Relaxed surfaces of CuAg2AsS4 (I-42m)

Miller indices refer to the conventional cell with roughly a = 5.4 Å, c = 11.4 Å. A slab's termination, or an adsorbate's site, needn't be the most stable one. Unless it was free, the lattice is the bulk crystal's, which may come from another functional.

A (102) slab (12 Ag, 6 As, 6 Cu and 24 S atoms), relaxed in r2SCAN:
48
Lattice="5.3015 0 0 0 15.9595 0 0 0 24.6402" pbc="T T F"
S 3.368 8.191 6.974
S 3.783 0.025 7.12
As 2.483 14.182 7.328
S 4.083 12.612 7.543
S 4.112 4.405 7.621
Ag 3.104 10.414 7.713
Ag 3.018 2.149 7.94
Cu 2.953 6.315 7.918
Ag 4.877 8.36 8.912
Ag 5.221 0.437 9.11
S 1.193 6.377 9.283
S 1.381 14.362 9.346
Cu 0.04 12.534 9.43
As 5.296 4.48 9.456
S 1.301 10.58 9.487
S 1.224 2.629 9.606
S 3.941 12.495 11.246
S 3.966 4.593 11.255
Ag 2.708 6.797 11.287
S 4.051 8.919 11.299
As 2.647 10.665 11.285
Cu 2.653 2.699 11.413
Ag 2.796 14.726 11.354
S 4.086 0.89 11.486
Cu 0.002 8.913 13.228
S 1.435 10.722 13.154
S 1.4 2.692 13.341
Ag 0.146 12.846 13.286
As 5.298 0.946 13.355
Ag 0.057 4.815 13.353
S 1.315 7.019 13.386
S 1.291 15.076 13.394
S 3.875 8.982 15.034
S 3.952 1.032 15.153
As 2.645 7.132 15.184
Cu 2.691 15.037 15.211
S 4.032 13.209 15.294
S 3.844 5.235 15.357
Ag 2.571 11.175 15.53
Ag 2.227 3.252 15.728
Cu 0.303 5.297 16.722
Ag 0.368 9.463 16.7
Ag 0.453 1.197 16.927
S 1.462 7.207 17.02
S 1.432 14.959 17.097
As 5.133 13.389 17.312
S 1.132 11.587 17.52
S 0.717 3.421 17.666
